Relaxed crystal structures

Ni2VGa (I4/mmm), relaxed in r2SCAN:
{"group": "I4/mmm", "cell": {"a": 3.912, "c": 6.235}, "sites": [["V", "2a", 0, 0, 0], ["Ga", "2b", 0, 0, 0.5], ["Ni", "4d", 0, 0.5, 0.25]]}
